Relaxed crystal structures

BaTi2O5 (Pnma), relaxed in r2SCANh:
{"group": "Pnma", "cell": {"a": 10.285, "b": 3.908, "c": 10.892}, "sites": [["Ba", "4c", 0.0501, 0.25, 0.1767], ["Ti", "4c", 0.1467, 0.25, 0.5926], ["Ti", "4c", 0.2665, 0.25, 0.8974], ["O", "4c", 0.1003, 0.25, 0.9247], ["O", "4c", 0.199, 0.25, 0.4174], ["O", "4c", 0.2651, 0.25, 0.7202], ["O", "4c", 0.326, 0.25, 0.0693], ["O", "4c", 0.4894, 0.25, 0.8508]]}

BaZr2O5 (Pnma), relaxed in r2SCANh:
{"group": "Pnma", "cell": {"a": 10.642, "b": 4.057, "c": 11.493}, "sites": [["Ba", "4c", 0.041, 0.25, 0.1476], ["Zr", "4c", 0.1055, 0.25, 0.5786], ["Zr", "4c", 0.2807, 0.25, 0.8666], ["O", "4c", 0.1101, 0.25, 0.9296], ["O", "4c", 0.1923, 0.25, 0.4023], ["O", "4c", 0.249, 0.25, 0.6886], ["O", "4c", 0.4045, 0.25, 0.0302], ["O", "4c", 0.4758, 0.25, 0.8026]]}

SrTi2O5 (Pnma), relaxed in r2SCANh:
{"group": "Pnma", "cell": {"a": 10.092, "b": 3.837, "c": 10.69}, "sites": [["Sr", "4c", 0.0521, 0.25, 0.1714], ["Ti", "4c", 0.145, 0.25, 0.5889], ["Ti", "4c", 0.2661, 0.25, 0.8887], ["O", "4c", 0.0957, 0.25, 0.9191], ["O", "4c", 0.1964, 0.25, 0.4074], ["O", "4c", 0.2752, 0.25, 0.7087], ["O", "4c", 0.3297, 0.25, 0.0623], ["O", "4c", 0.4912, 0.25, 0.8402]]}

RaTi2O5 (Pnma), relaxed in r2SCANh:
{"group": "Pnma", "cell": {"a": 10.389, "b": 3.937, "c": 11.019}, "sites": [["Ra", "4c", 0.0482, 0.25, 0.1789], ["Ti", "4c", 0.1474, 0.25, 0.5938], ["Ti", "4c", 0.267, 0.25, 0.9009], ["O", "4c", 0.1032, 0.25, 0.9284], ["O", "4c", 0.1999, 0.25, 0.4215], ["O", "4c", 0.26, 0.25, 0.725], ["O", "4c", 0.3252, 0.25, 0.0714], ["O", "4c", 0.4894, 0.25, 0.8561]]}

SrZr2O5 (Pnma), relaxed in r2SCANh:
{"group": "Pnma", "cell": {"a": 10.491, "b": 3.985, "c": 11.317}, "sites": [["Sr", "4c", 0.0389, 0.25, 0.1412], ["Zr", "4c", 0.1041, 0.25, 0.5794], ["Zr", "4c", 0.2787, 0.25, 0.8627], ["O", "4c", 0.1055, 0.25, 0.9314], ["O", "4c", 0.1925, 0.25, 0.3991], ["O", "4c", 0.2559, 0.25, 0.6825], ["O", "4c", 0.4066, 0.25, 0.0269], ["O", "4c", 0.4786, 0.25, 0.7947]]}
